Relaxed structures from a DFT study of the etch step *OH + *OH → *O + H2O(g) (H2O forming from OH and a neighbouring OH; once the site has reacted with 2 HBr) on bare tetragonal SrTiO3(001), SrO-ended

They can include metastable forms and reference structures, such as a clean host or a free molecule. Learned potentials proposed many of the starting structures, and made any amorphous part.

A slab (BrHO56Sr24Ti16), relaxed in r2SCAN+rVV10 with the first 40 atoms held:
98
Lattice="11.0046 0 0 0 11.0046 0 0 0 22.5" pbc="T T F"
O 5.495 0.001 6
O 10.998 0.001 6
O 2.754 2.752 6
O 8.257 2.752 6
O 5.495 5.503 6
O 10.998 5.503 6
O 2.754 8.255 6
O 8.257 8.255 6
Sr 2.751 0.003 6.193
Sr 8.253 0.003 6.193
Sr 5.499 2.754 6.193
Sr 11.001 2.754 6.193
Sr 2.751 5.505 6.193
Sr 8.253 5.505 6.193
Sr 5.499 8.256 6.193
Sr 11.001 8.256 6.193
Ti 5.501 0.002 7.918
Ti 11.003 0.002 7.918
Ti 2.749 2.753 7.918
Ti 8.252 2.753 7.918
Ti 5.501 5.505 7.918
Ti 11.003 5.505 7.918
Ti 2.749 8.256 7.918
Ti 8.252 8.256 7.918
O 4.061 1.313 7.957
O 9.564 1.313 7.957
O 1.31 1.441 7.95
O 6.812 1.441 7.95
O 4.188 4.064 7.958
O 9.69 4.064 7.958
O 1.437 4.192 7.951
O 6.939 4.192 7.951
O 4.061 6.816 7.957
O 9.564 6.816 7.957
O 1.31 6.943 7.95
O 6.812 6.943 7.95
O 4.188 9.567 7.958
O 9.69 9.567 7.958
O 1.437 9.694 7.951
O 6.939 9.694 7.951
Sr 2.803 0.007 9.929
O 2.712 2.728 9.919
O 8.254 2.746 9.905
Sr -0.001 2.81 9.925
Sr 5.494 2.758 9.92
O 0.008 5.502 9.911
Sr 2.749 5.506 9.928
O 5.525 5.482 9.889
Sr 8.244 5.506 9.92
Sr 0.001 8.202 9.935
O 2.686 8.309 9.923
Sr 5.504 8.259 9.922
O 8.266 8.285 9.918
O 5.505 10.997 9.91
Sr 8.197 11 9.929
O 0.053 10.959 9.973
Ti 10.999 0.003 11.816
O 4.06 4.189 11.849
O 4.201 6.935 11.763
O 6.938 1.313 11.868
O 4.191 1.445 11.86
O 9.702 1.434 11.862
Ti 2.745 2.744 11.943
Ti 8.24 2.756 11.906
O 1.309 4.066 11.891
O 6.815 4.067 11.853
O 9.567 4.189 11.864
Ti 5.486 5.512 11.881
Ti 11.001 5.508 11.926
O 1.423 6.825 11.885
O 6.941 6.819 11.854
O 9.686 6.938 11.866
Ti 8.255 8.254 11.938
O 6.812 9.571 11.892
O 4.049 9.708 11.885
O 9.579 9.71 11.948
Ti 5.489 11.003 11.929
O 1.426 1.29 11.977
Ti 2.749 8.251 11.957
O 1.284 9.595 12.141
Sr 5.497 2.776 13.64
Sr 8.222 5.495 13.638
Sr 8.192 0.027 13.675
Sr 10.958 2.805 13.671
Sr 2.777 5.5 13.669
Sr 5.499 8.208 13.661
O 5.49 0.029 13.83
O 2.806 2.779 13.832
O 8.228 2.778 13.808
O 5.489 5.514 13.797
O 10.976 5.509 13.832
O 2.942 8.072 13.781
O 8.24 8.207 13.831
Sr 10.981 8.154 13.778
Sr 2.83 10.999 13.768
O 10.703 0.293 14.027
H 0.112 10.881 14.806
Br 1.3 9.694 16.245

A slab (Br2H2O56Sr24Ti16), relaxed in r2SCAN+rVV10 with the first 40 atoms held:
100
Lattice="11.0046 0 0 0 11.0046 0 0 0 22.5" pbc="T T F"
O 5.495 0.001 6
O 10.998 0.001 6
O 2.754 2.752 6
O 8.257 2.752 6
O 5.495 5.503 6
O 10.998 5.503 6
O 2.754 8.255 6
O 8.257 8.255 6
Sr 2.751 0.003 6.193
Sr 8.253 0.003 6.193
Sr 5.499 2.754 6.193
Sr 11.001 2.754 6.193
Sr 2.751 5.505 6.193
Sr 8.253 5.505 6.193
Sr 5.499 8.256 6.193
Sr 11.001 8.256 6.193
Ti 5.501 0.002 7.918
Ti 11.003 0.002 7.918
Ti 2.749 2.753 7.918
Ti 8.252 2.753 7.918
Ti 5.501 5.505 7.918
Ti 11.003 5.505 7.918
Ti 2.749 8.256 7.918
Ti 8.252 8.256 7.918
O 4.061 1.313 7.957
O 9.564 1.313 7.957
O 1.31 1.441 7.95
O 6.812 1.441 7.95
O 4.188 4.064 7.958
O 9.69 4.064 7.958
O 1.437 4.192 7.951
O 6.939 4.192 7.951
O 4.061 6.816 7.957
O 9.564 6.816 7.957
O 1.31 6.943 7.95
O 6.812 6.943 7.95
O 4.188 9.567 7.958
O 9.69 9.567 7.958
O 1.437 9.694 7.951
O 6.939 9.694 7.951
Sr 2.803 -0.001 9.932
O 5.525 0.011 9.911
O 2.718 2.732 9.912
Sr 0.052 2.806 9.93
Sr 5.448 2.762 9.94
O 5.573 5.43 9.898
Sr 2.749 5.503 9.936
O 10.985 5.477 9.911
Sr 8.25 5.556 9.932
Sr 0.008 8.202 9.94
O 2.671 8.324 9.898
Sr 5.513 8.266 9.923
O 8.256 8.277 9.911
Sr 8.194 10.947 9.944
O 8.21 2.794 9.957
O 0.044 10.969 9.958
O 4.205 6.959 11.675
O 9.715 1.466 11.841
Ti 8.245 2.75 11.807
Ti 11.002 10.997 11.807
Ti 5.491 0.002 11.949
O 6.972 1.307 11.921
O 4.202 1.456 11.863
Ti 2.751 2.742 11.948
O 1.294 4.05 11.883
O 4.052 4.192 11.851
O 9.53 4.196 11.947
Ti 5.48 5.516 11.92
Ti 10.995 5.503 11.948
O 1.436 6.807 11.855
O 6.964 6.797 11.869
O 9.706 6.958 11.863
Ti 2.764 8.232 11.92
Ti 8.255 8.242 11.95
O 6.801 9.556 11.895
O 4.042 9.719 11.864
O 9.556 9.728 11.916
O 1.44 1.281 11.952
O 6.826 4.025 12.086
O 1.27 9.58 12.085
Sr 0.018 2.771 13.693
Sr 2.76 5.512 13.703
O 5.326 5.675 13.75
O 2.923 8.082 13.749
Sr 5.469 8.222 13.687
Sr 8.214 10.965 13.709
O 5.462 0.009 13.831
O 2.786 2.768 13.831
Sr 5.407 2.769 13.782
O 0.009 5.539 13.831
Sr 8.21 5.562 13.763
Sr 0.018 8.159 13.782
O 8.26 8.221 13.831
Sr 2.811 10.96 13.762
O 10.754 0.234 13.97
O 8.488 2.506 13.97
H 8.085 2.903 14.769
H 0.149 10.837 14.767
Br 6.938 4.056 16.225
Br 1.304 9.691 16.223

A slab (Br2H2O56Sr24Ti16), relaxed in r2SCAN+rVV10 with the first 40 atoms held:
100
Lattice="11.0046 0 0 0 11.0046 0 0 0 22.5" pbc="T T F"
O 5.495 0.001 6
O 10.998 0.001 6
O 2.754 2.752 6
O 8.257 2.752 6
O 5.495 5.503 6
O 10.998 5.503 6
O 2.754 8.255 6
O 8.257 8.255 6
Sr 2.751 0.003 6.193
Sr 8.253 0.003 6.193
Sr 5.499 2.754 6.193
Sr 11.001 2.754 6.193
Sr 2.751 5.505 6.193
Sr 8.253 5.505 6.193
Sr 5.499 8.256 6.193
Sr 11.001 8.256 6.193
Ti 5.501 0.002 7.918
Ti 11.003 0.002 7.918
Ti 2.749 2.753 7.918
Ti 8.252 2.753 7.918
Ti 5.501 5.505 7.918
Ti 11.003 5.505 7.918
Ti 2.749 8.256 7.918
Ti 8.252 8.256 7.918
O 4.061 1.313 7.957
O 9.564 1.313 7.957
O 1.31 1.441 7.95
O 6.812 1.441 7.95
O 4.188 4.064 7.958
O 9.69 4.064 7.958
O 1.437 4.192 7.951
O 6.939 4.192 7.951
O 4.061 6.816 7.957
O 9.564 6.816 7.957
O 1.31 6.943 7.95
O 6.812 6.943 7.95
O 4.188 9.567 7.958
O 9.69 9.567 7.958
O 1.437 9.694 7.951
O 6.939 9.694 7.951
Sr 2.793 0.012 9.929
O 5.553 0.052 9.916
O 2.723 2.714 9.915
Sr 0.051 2.801 9.932
Sr 5.444 2.762 9.933
O 0.002 5.501 9.9
Sr 2.752 5.507 9.931
O 5.551 5.464 9.894
Sr 8.245 5.556 9.925
Sr 0.009 8.208 9.939
O 2.67 8.287 9.897
Sr 5.503 8.258 9.929
O 8.266 8.271 9.91
O 8.195 2.709 9.957
O 0.039 10.988 9.975
Sr 8.191 10.954 9.954
Ti 10.986 0.005 11.833
Ti 8.252 2.748 11.808
O 4.037 4.213 11.834
O 9.528 4.22 11.843
O 4.22 6.951 11.754
O 4.011 9.723 11.773
O 4.236 1.478 11.9
O 9.734 1.501 11.873
O 1.288 4.041 11.868
O 6.803 4.021 11.939
Ti 0.003 5.5 11.917
Ti 5.492 5.493 11.906
O 1.445 6.804 11.86
O 6.961 6.799 11.865
O 9.706 6.965 11.865
Ti 2.762 8.248 11.918
Ti 8.256 8.256 11.936
O 6.799 9.548 11.862
O 9.545 9.743 11.925
O 1.462 1.266 11.982
Ti 2.756 2.73 11.962
Ti 5.484 10.987 11.964
O 7 1.311 12.111
O 1.25 9.574 12.102
Sr 0.029 2.809 13.707
Sr 2.774 5.514 13.671
Sr 8.259 5.549 13.667
Sr 5.486 8.195 13.682
O 2.792 2.825 13.833
Sr 5.432 2.779 13.769
O 0.003 5.525 13.809
O 5.449 5.531 13.797
Sr 0.011 8.14 13.777
O 2.931 8.121 13.751
O 8.245 8.236 13.83
O 5.361 10.802 13.788
Sr 2.817 10.901 13.793
Sr 8.152 10.885 13.846
O 10.695 0.279 13.995
O 8.518 3.053 13.968
H 8.128 2.625 14.757
H 0.09 10.862 14.782
Br 6.918 1.565 16.23
Br 1.233 9.652 16.22

A slab (Br2O55Sr24Ti16), relaxed in r2SCAN+rVV10 with the first 40 atoms held:
97
Lattice="11.0046 0 0 0 11.0046 0 0 0 22.5" pbc="T T F"
O 5.5 0 6
O 11 0 6
O 2.75 2.75 6
O 8.26 2.75 6
O 5.5 5.5 6
O 11 5.5 6
O 2.75 8.25 6
O 8.26 8.25 6
Sr 2.75 0 6.19
Sr 8.25 0 6.19
Sr 5.5 2.75 6.19
Sr 11 2.75 6.19
Sr 2.75 5.5 6.19
Sr 8.25 5.5 6.19
Sr 5.5 8.26 6.19
Sr 11 8.26 6.19
Ti 5.5 0 7.92
Ti 11 0 7.92
Ti 2.75 2.75 7.92
Ti 8.25 2.75 7.92
Ti 5.5 5.5 7.92
Ti 11 5.5 7.92
Ti 2.75 8.26 7.92
Ti 8.25 8.26 7.92
O 4.06 1.31 7.96
O 9.56 1.31 7.96
O 1.31 1.44 7.95
O 6.81 1.44 7.95
O 4.19 4.06 7.96
O 9.69 4.06 7.96
O 1.44 4.19 7.95
O 6.94 4.19 7.95
O 4.06 6.82 7.96
O 9.56 6.82 7.96
O 1.31 6.94 7.95
O 6.81 6.94 7.95
O 4.19 9.57 7.96
O 9.69 9.57 7.96
O 1.44 9.69 7.95
O 6.94 9.69 7.95
O 5.563 0.039 9.927
O 10.994 0.025 9.917
Sr 0.079 2.746 9.929
O 2.738 2.754 9.914
Sr 5.421 2.752 9.922
O 8.204 2.786 9.947
O 5.573 5.425 9.921
O 10.952 5.45 9.929
Sr 2.748 5.5 9.933
Sr 8.257 5.585 9.921
O 2.721 8.284 9.89
Sr 5.505 8.264 9.931
O 8.238 8.256 9.913
Sr 8.243 10.929 9.935
Sr 2.75 10.995 9.945
Sr 0.01 8.246 9.951
Ti 8.246 2.755 11.734
O 4.219 6.936 11.749
O 1.451 6.786 11.824
O 4.051 9.708 11.845
O 9.539 9.708 11.85
O 1.453 1.295 11.894
O 4.217 1.468 11.854
O 9.661 1.508 11.936
Ti 2.749 2.725 11.935
O 1.293 4.039 11.892
O 4.062 4.189 11.887
Ti 5.495 5.505 11.939
O 6.954 6.81 11.881
O 9.689 6.938 11.885
Ti 2.754 8.236 11.896
Ti 8.269 8.252 11.932
O 6.811 9.572 11.905
Ti -0.001 10.989 11.949
Ti 0.008 5.508 11.97
O 1.29 9.544 11.959
Ti 5.48 10.993 11.973
O 6.987 1.351 12.085
O 6.842 4.031 12.087
O 9.515 4.165 12.081
Sr 0.121 2.714 13.707
Sr 5.365 2.732 13.708
Sr 2.76 5.531 13.686
Sr 8.248 5.638 13.706
O 2.879 8.114 13.737
Sr 5.455 8.231 13.676
Sr 8.278 10.869 13.721
O 10.89 0.078 13.777
O 2.759 2.744 13.838
O 0.071 5.579 13.841
O 5.422 5.602 13.825
O 8.264 8.254 13.839
Sr 2.709 10.895 13.843
O 5.404 10.966 13.842
Sr 0.084 8.267 13.858
Br 8.244 2.761 15.132
Br 1.421 9.574 16.337

A slab (Br2O55Sr24Ti16), relaxed in r2SCAN+rVV10 with the first 40 atoms held:
97
Lattice="11.0046 0 0 0 11.0046 0 0 0 22.5" pbc="T T F"
O 5.5 0 6
O 11 0 6
O 2.75 2.75 6
O 8.26 2.75 6
O 5.5 5.5 6
O 11 5.5 6
O 2.75 8.25 6
O 8.26 8.25 6
Sr 2.75 0 6.19
Sr 8.25 0 6.19
Sr 5.5 2.75 6.19
Sr 11 2.75 6.19
Sr 2.75 5.5 6.19
Sr 8.25 5.5 6.19
Sr 5.5 8.26 6.19
Sr 11 8.26 6.19
Ti 5.5 0 7.92
Ti 11 0 7.92
Ti 2.75 2.75 7.92
Ti 8.25 2.75 7.92
Ti 5.5 5.5 7.92
Ti 11 5.5 7.92
Ti 2.75 8.26 7.92
Ti 8.25 8.26 7.92
O 4.06 1.31 7.96
O 9.56 1.31 7.96
O 1.31 1.44 7.95
O 6.81 1.44 7.95
O 4.19 4.06 7.96
O 9.69 4.06 7.96
O 1.44 4.19 7.95
O 6.94 4.19 7.95
O 4.06 6.82 7.96
O 9.56 6.82 7.96
O 1.31 6.94 7.95
O 6.81 6.94 7.95
O 4.19 9.57 7.96
O 9.69 9.57 7.96
O 1.44 9.69 7.95
O 6.94 9.69 7.95
O 5.529 0.065 9.923
O 10.969 0.064 9.931
Sr 0.071 2.737 9.919
O 2.76 2.715 9.91
Sr 5.417 2.75 9.95
Sr 2.755 5.516 9.931
O 5.559 5.458 9.923
O 10.932 5.48 9.912
Sr 8.253 5.582 9.916
Sr 5.487 8.243 9.932
O 8.267 8.235 9.9
Sr 0.007 8.251 9.929
O 2.751 8.255 9.894
Sr 8.246 10.928 9.932
O 8.249 2.753 9.963
Sr 2.742 10.999 9.95
Ti 8.244 2.747 11.756
O 1.271 4.059 11.782
O 4.064 4.2 11.831
O 1.432 6.811 11.832
O 4.191 6.944 11.843
O 6.824 9.544 11.798
O 1.293 9.555 11.826
O 4.053 9.703 11.85
O 1.44 1.314 11.937
Ti 2.745 2.761 11.931
Ti 0.009 5.502 11.927
O 6.947 6.797 11.877
O 9.682 6.933 11.882
Ti 2.759 8.269 11.899
Ti 8.244 8.257 11.901
O 9.553 9.696 11.869
Ti 5.505 0.003 11.965
O 6.991 1.328 12.032
O 4.195 1.452 12
Ti 5.497 5.478 11.962
Ti 0.011 11.002 11.979
O 9.661 1.482 12.081
O 6.838 4.012 12.086
O 9.515 4.159 12.057
Sr 0.139 2.801 13.723
Sr 2.749 5.552 13.674
Sr 8.253 5.632 13.692
Sr 0.034 8.245 13.653
Sr 5.487 8.247 13.667
Sr 8.239 10.859 13.718
O 2.665 2.984 13.767
O 0.076 5.542 13.818
O 5.424 5.569 13.837
O 2.73 8.257 13.799
O 8.235 8.254 13.823
O 5.596 10.808 13.784
O 0.044 10.882 13.84
Sr 2.769 10.946 13.824
Sr 5.273 2.726 13.914
Br 8.267 2.763 15.117
Br 3.889 1.293 16.33

A slab (Br2O55Sr24Ti16), relaxed in r2SCAN+rVV10 with the first 40 atoms held:
97
Lattice="11.0046 0 0 0 11.0046 0 0 0 22.5" pbc="T T F"
O 5.495 0.001 6
O 10.998 0.001 6
O 2.754 2.752 6
O 8.257 2.752 6
O 5.495 5.503 6
O 10.998 5.503 6
O 2.754 8.255 6
O 8.257 8.255 6
Sr 2.751 0.003 6.193
Sr 8.253 0.003 6.193
Sr 5.499 2.754 6.193
Sr 11.001 2.754 6.193
Sr 2.751 5.505 6.193
Sr 8.253 5.505 6.193
Sr 5.499 8.256 6.193
Sr 11.001 8.256 6.193
Ti 5.501 0.002 7.918
Ti 11.003 0.002 7.918
Ti 2.749 2.753 7.918
Ti 8.252 2.753 7.918
Ti 5.501 5.505 7.918
Ti 11.003 5.505 7.918
Ti 2.749 8.256 7.918
Ti 8.252 8.256 7.918
O 4.061 1.313 7.957
O 9.564 1.313 7.957
O 1.31 1.441 7.95
O 6.812 1.441 7.95
O 4.188 4.064 7.958
O 9.69 4.064 7.958
O 1.437 4.192 7.951
O 6.939 4.192 7.951
O 4.061 6.816 7.957
O 9.564 6.816 7.957
O 1.31 6.943 7.95
O 6.812 6.943 7.95
O 4.188 9.567 7.958
O 9.69 9.567 7.958
O 1.437 9.694 7.951
O 6.939 9.694 7.951
Sr 2.82 0.016 9.918
O 5.518 0.037 9.909
Sr 8.17 0.001 9.949
O 2.707 2.687 9.932
O 8.267 2.69 9.923
Sr 5.496 2.759 9.948
Sr 10.995 2.829 9.929
O 0.023 5.526 9.899
Sr 2.756 5.503 9.93
O 5.512 5.504 9.893
Sr 8.238 5.509 9.929
Sr 0.001 8.177 9.917
Sr 5.508 8.242 9.932
O 2.673 8.275 9.912
O 8.303 8.297 9.922
O 0.009 11.003 9.962
Ti 10.997 0.004 11.754
O 4.036 4.212 11.82
O 9.564 4.226 11.792
O 6.954 6.802 11.849
O 4.193 6.955 11.83
O 6.805 9.545 11.831
O 4.013 9.708 11.778
O 4.203 1.448 11.937
O 6.794 4.042 11.859
O 1.29 4.052 11.869
Ti 5.51 5.484 11.899
Ti 10.996 5.498 11.9
O 1.439 6.815 11.888
O 9.709 6.973 11.873
Ti 2.76 8.253 11.926
Ti 5.497 10.994 11.93
O 6.96 1.287 12.003
O 9.759 1.442 12.016
Ti 8.258 2.745 11.965
Ti 2.762 2.751 11.977
Ti 8.247 8.276 11.959
O 1.422 1.26 12.086
O 1.251 9.587 12.057
O 9.576 9.761 12.079
Sr 10.994 2.895 13.72
Sr 2.788 5.51 13.654
Sr 8.24 5.507 13.664
Sr 11.002 8.123 13.694
Sr 5.5 8.199 13.675
Sr 2.892 10.948 13.725
Sr 5.519 2.807 13.827
O 2.798 2.88 13.839
O 8.356 2.945 13.783
O 5.476 5.502 13.799
O 10.981 5.503 13.821
O 2.833 8.22 13.818
O 8.181 8.196 13.837
O 5.417 10.771 13.767
Sr 8.017 0.012 13.921
Br 0.015 10.994 15.112
Br 6.642 1.459 16.333
